Relaxed structures from a DFT study of the reaction OH* + EtSH → SEt* + H2O (surface group's replacement) on hydroxylated wurtzite ZnO(0001), with 5.6 bridging OH per nm²

They can include metastable forms and reference structures, such as a clean host or a free molecule. Learned potentials proposed many of the starting structures, and made any amorphous part.

A slab (C2H16O53SZn48), relaxed in r2SCAN+rVV10 with the first 54 atoms held:
120
Lattice="11.174 0 0 -5.587 9.677 0 0 0 30" pbc="T T F"
H 0.863 1.576 6
H 6.45 1.576 6
H 0.863 4.802 6
H 6.45 4.802 6
H 0.863 8.027 6
H 6.45 8.027 6
O 0.86 1.577 6.964
O 6.447 1.577 6.964
O 3.672 3.197 6.997
O 9.259 3.197 6.997
O 0.86 4.803 6.964
O 6.447 4.803 6.964
O -1.915 6.423 6.997
O 3.672 6.423 6.997
O 0.86 8.028 6.964
O 6.447 8.029 6.964
O -1.915 9.648 6.997
O 3.672 9.648 6.997
Zn 4.475 1.585 7.592
Zn 10.062 1.585 7.592
Zn 1.898 3.19 7.626
Zn 7.486 3.19 7.626
Zn -1.112 4.81 7.592
Zn 4.475 4.81 7.592
Zn -3.688 6.416 7.626
Zn 1.898 6.416 7.626
Zn -1.112 8.036 7.592
Zn 4.475 8.036 7.592
Zn -3.688 9.642 7.626
Zn 1.898 9.642 7.626
O 4.606 1.587 9.586
O 10.193 1.587 9.586
O 1.752 3.179 9.559
O 7.339 3.179 9.559
O -0.981 4.812 9.586
O 4.606 4.812 9.586
O 1.752 6.405 9.559
O 7.339 6.405 9.559
O -0.981 8.038 9.586
O 4.606 8.038 9.586
O -3.836 9.63 9.559
O 1.752 9.63 9.559
Zn 3.638 3.2 10.166
Zn 9.225 3.2 10.166
Zn -1.949 6.425 10.166
Zn 3.638 6.425 10.166
Zn -1.949 9.651 10.166
Zn 3.638 9.651 10.166
Zn 0.864 1.565 10.272
Zn 6.451 1.565 10.272
Zn 0.864 4.791 10.272
Zn 6.451 4.79 10.272
Zn 0.864 8.016 10.272
Zn 6.451 8.016 10.272
O 3.611 3.178 12.123
O 9.185 3.212 12.13
O -2.022 6.419 12.113
O 3.562 6.417 12.14
O -1.99 9.624 12.134
O 3.606 9.66 12.124
O 0.889 1.55 12.221
O 6.481 1.6 12.222
O 0.888 4.796 12.246
O 6.46 4.796 12.224
O 0.881 8.029 12.25
O 6.457 8.032 12.223
Zn 4.57 1.559 12.688
Zn 10.152 1.603 12.694
Zn -1.043 4.834 12.707
Zn 4.555 4.809 12.69
Zn -1.047 8 12.719
Zn 4.55 8.029 12.687
Zn 1.802 3.154 12.895
Zn 7.354 6.415 12.942
Zn 1.798 9.669 12.901
Zn 7.386 3.207 12.963
Zn 1.767 6.413 12.969
Zn -3.795 9.622 12.962
O 4.571 1.513 14.617
O 10.146 1.649 14.621
O 4.485 4.802 14.618
O -1.035 4.909 14.63
O -1.062 7.918 14.648
O 4.473 8.037 14.613
O 7.422 0.04 14.899
O 1.852 3.102 14.892
O 7.283 6.423 14.908
O 7.424 3.231 14.959
O -3.761 9.606 14.961
O 1.716 6.415 15.065
Zn 9.327 0.023 15.293
Zn 3.754 3.139 15.295
Zn 3.68 6.417 15.347
Zn -1.841 9.574 15.334
Zn -1.834 3.278 15.359
Zn 0.747 4.673 15.394
Zn 0.723 8.144 15.417
Zn -2.009 6.401 15.502
Zn 0.712 1.542 15.566
Zn 6.312 1.618 15.558
Zn 6.246 4.814 15.568
Zn 6.228 8.021 15.559
O 5.316 3.164 16.672
O -0.196 3.295 16.66
O 5.215 6.421 16.713
O -0.221 9.531 16.668
O 5.299 9.67 16.671
H -0.408 3.609 17.547
H -3.171 8.705 17.547
H 10.776 0.027 17.624
H 5.207 3.132 17.626
H -0.373 9.243 17.573
S -1.555 6.129 17.715
H 5.064 6.437 17.662
H 7.271 6.381 18.181
C -2.997 6.818 18.606
C -3.083 8.333 18.574
H -2.193 8.785 19.018
H -3.958 8.69 19.129
H -2.913 6.47 19.637

A slab (C2H16O53SZn48), relaxed in r2SCAN+rVV10 with the first 54 atoms held:
120
Lattice="11.174 0 0 -5.587 9.677 0 0 0 30" pbc="T T F"
H 0.863 1.576 6
H 6.45 1.576 6
H 0.863 4.802 6
H 6.45 4.802 6
H 0.863 8.027 6
H 6.45 8.027 6
O 0.86 1.577 6.964
O 6.447 1.577 6.964
O 3.672 3.197 6.997
O 9.259 3.197 6.997
O 0.86 4.803 6.964
O 6.447 4.803 6.964
O -1.915 6.423 6.997
O 3.672 6.423 6.997
O 0.86 8.028 6.964
O 6.447 8.029 6.964
O -1.915 9.648 6.997
O 3.672 9.648 6.997
Zn 4.475 1.585 7.592
Zn 10.062 1.585 7.592
Zn 1.898 3.19 7.626
Zn 7.486 3.19 7.626
Zn -1.112 4.81 7.592
Zn 4.475 4.81 7.592
Zn -3.688 6.416 7.626
Zn 1.898 6.416 7.626
Zn -1.112 8.036 7.592
Zn 4.475 8.036 7.592
Zn -3.688 9.642 7.626
Zn 1.898 9.642 7.626
O 4.606 1.587 9.586
O 10.193 1.587 9.586
O 1.752 3.179 9.559
O 7.339 3.179 9.559
O -0.981 4.812 9.586
O 4.606 4.812 9.586
O 1.752 6.405 9.559
O 7.339 6.405 9.559
O -0.981 8.038 9.586
O 4.606 8.038 9.586
O -3.836 9.63 9.559
O 1.752 9.63 9.559
Zn 3.638 3.2 10.166
Zn 9.225 3.2 10.166
Zn -1.949 6.425 10.166
Zn 3.638 6.425 10.166
Zn -1.949 9.651 10.166
Zn 3.638 9.651 10.166
Zn 0.864 1.565 10.272
Zn 6.451 1.565 10.272
Zn 0.864 4.791 10.272
Zn 6.451 4.79 10.272
Zn 0.864 8.016 10.272
Zn 6.451 8.016 10.272
O 3.585 3.185 12.128
O 9.173 3.195 12.129
O -2.01 6.404 12.124
O 3.559 6.41 12.134
O -1.996 9.628 12.132
O 3.607 9.639 12.115
O 0.906 1.575 12.226
O 6.466 1.599 12.222
O 0.882 4.807 12.237
O 6.463 4.807 12.229
O 0.89 8.032 12.243
O 6.47 8.028 12.229
Zn 4.552 1.572 12.685
Zn 10.161 1.583 12.655
Zn -1.032 4.807 12.711
Zn 4.549 4.804 12.682
Zn -1.037 8.007 12.683
Zn 4.556 8.013 12.678
Zn 1.801 9.673 12.893
Zn 1.783 3.195 12.959
Zn 7.37 3.205 12.954
Zn 1.765 6.409 12.983
Zn 7.366 6.416 12.958
Zn -3.801 9.635 12.959
O 4.537 1.538 14.614
O 10.156 1.557 14.574
O -1.058 4.793 14.636
O 4.505 4.793 14.61
O -1.037 7.95 14.614
O 4.506 7.988 14.602
O 7.434 0.058 14.89
O 1.807 3.202 14.959
O 7.394 3.215 14.96
O 1.727 6.444 15.042
O 7.356 6.418 14.95
O -3.769 9.623 14.967
Zn 9.314 3.149 15.287
Zn 3.716 3.161 15.309
Zn 3.675 6.393 15.339
Zn -1.849 9.583 15.314
Zn 3.749 9.634 15.289
Zn -1.92 6.39 15.417
Zn 0.754 8.163 15.39
Zn 0.708 1.546 15.559
Zn 6.276 1.613 15.562
Zn 0.648 4.747 15.637
Zn 6.245 4.81 15.567
Zn 6.245 8.009 15.576
O -0.225 9.564 16.643
O -0.275 3.031 16.68
O 5.288 3.16 16.689
O 5.25 6.377 16.706
O 5.282 9.572 16.684
S -0.658 6.262 17.394
H -0.352 3.037 17.637
H 5.162 3.113 17.64
H -0.339 9.276 17.554
H 5.143 9.562 17.635
H 5.129 6.351 17.659
H -2.045 4.356 17.932
H -3.563 6.331 18.097
C -1.733 5.248 18.48
C -2.949 6.027 18.949
H -1.131 4.923 19.332
H -2.651 6.928 19.488
H 7.608 5.413 19.614

A slab (C2H16O53SZn48), relaxed in r2SCAN+rVV10 with the first 54 atoms held:
120
Lattice="11.174 0 0 -5.587 9.677 0 0 0 30" pbc="T T F"
H 0.863 1.576 6
H 6.45 1.576 6
H 0.863 4.802 6
H 6.45 4.801 6
H 0.863 8.027 6
H 6.45 8.027 6
O 0.86 1.577 6.964
O 6.447 1.577 6.964
O 3.672 3.197 6.997
O 9.259 3.197 6.997
O 0.86 4.803 6.964
O 6.447 4.803 6.964
O -1.915 6.423 6.997
O 3.672 6.423 6.997
O 0.86 8.028 6.964
O 6.447 8.029 6.964
O -1.915 9.648 6.997
O 3.672 9.649 6.997
Zn 4.475 1.585 7.592
Zn 10.062 1.585 7.592
Zn 1.898 3.19 7.625
Zn 7.486 3.19 7.625
Zn -1.112 4.81 7.592
Zn 4.475 4.81 7.592
Zn -3.689 6.416 7.625
Zn 1.899 6.416 7.625
Zn -1.112 8.036 7.592
Zn 4.475 8.036 7.592
Zn -3.689 9.642 7.625
Zn 1.898 9.642 7.625
O 4.606 1.587 9.586
O 10.193 1.587 9.586
O 1.751 3.179 9.559
O 7.339 3.179 9.559
O -0.981 4.812 9.586
O 4.606 4.812 9.586
O 1.752 6.405 9.559
O 7.339 6.405 9.559
O -0.981 8.038 9.586
O 4.606 8.038 9.586
O -3.836 9.63 9.559
O 1.751 9.63 9.559
Zn 3.638 3.2 10.166
Zn 9.225 3.2 10.166
Zn -1.949 6.425 10.166
Zn 3.638 6.425 10.166
Zn -1.949 9.651 10.166
Zn 3.638 9.651 10.166
Zn 0.864 1.565 10.272
Zn 6.451 1.565 10.272
Zn 0.864 4.791 10.272
Zn 6.451 4.79 10.272
Zn 0.864 8.016 10.272
Zn 6.451 8.016 10.272
O 3.618 3.17 12.15
O 3.6 6.4 12.121
O -1.974 6.455 12.136
O -1.972 9.606 12.134
O 3.6 9.661 12.121
O 0.854 1.553 12.222
O 6.45 1.625 12.234
O 9.205 3.216 12.151
O 0.86 4.751 12.235
O 6.442 4.823 12.222
O 0.943 8.026 12.225
O 6.434 8.028 12.203
Zn 4.545 1.539 12.743
Zn -1.044 4.846 12.749
Zn -0.961 8.031 12.738
Zn 4.53 8.031 12.721
Zn 10.129 1.574 12.765
Zn 4.542 4.811 12.767
Zn 7.387 0.013 12.899
Zn 1.8 3.134 12.901
Zn 7.386 3.242 12.905
Zn 1.801 6.363 12.897
Zn 7.367 6.438 12.89
Zn -3.804 9.616 12.892
O 4.475 8.026 14.632
O 4.505 1.42 14.7
O 10.052 1.583 14.703
O 4.468 4.794 14.705
O -1.086 4.962 14.71
O -0.763 8.023 14.674
O 7.365 6.479 14.85
O -3.803 9.585 14.849
O 7.347 0.162 14.876
O 1.824 3.027 14.907
O 7.409 3.351 14.912
O 1.763 6.214 14.874
Zn 3.736 3.113 15.335
Zn -1.852 3.264 15.336
Zn 6.332 1.75 15.376
Zn 0.747 4.625 15.37
Zn -1.941 6.579 15.387
Zn 1.056 8.025 15.379
Zn -1.93 9.488 15.396
Zn 0.681 1.476 15.515
Zn 6.271 4.905 15.52
Zn 3.659 6.469 15.524
Zn 6.248 8.034 15.506
Zn 3.655 9.583 15.524
O 5.326 3.008 16.698
O -0.251 3.356 16.693
O 5.408 6.373 16.723
O 2.591 8.023 16.71
O 5.401 9.673 16.711
S -1.713 8.062 17.312
H 5.218 2.809 17.632
H -0.353 3.547 17.629
H 10.934 0.019 17.67
H 5.331 6.324 17.679
H 2.43 8.026 17.657
H -4.033 7.903 17.972
H 2.154 0.654 18.169
C -3.116 8.218 18.476
C -3.244 9.639 18.993
H -2.931 7.522 19.296
H 3.258 0.277 19.498
H 1.515 0.044 19.705
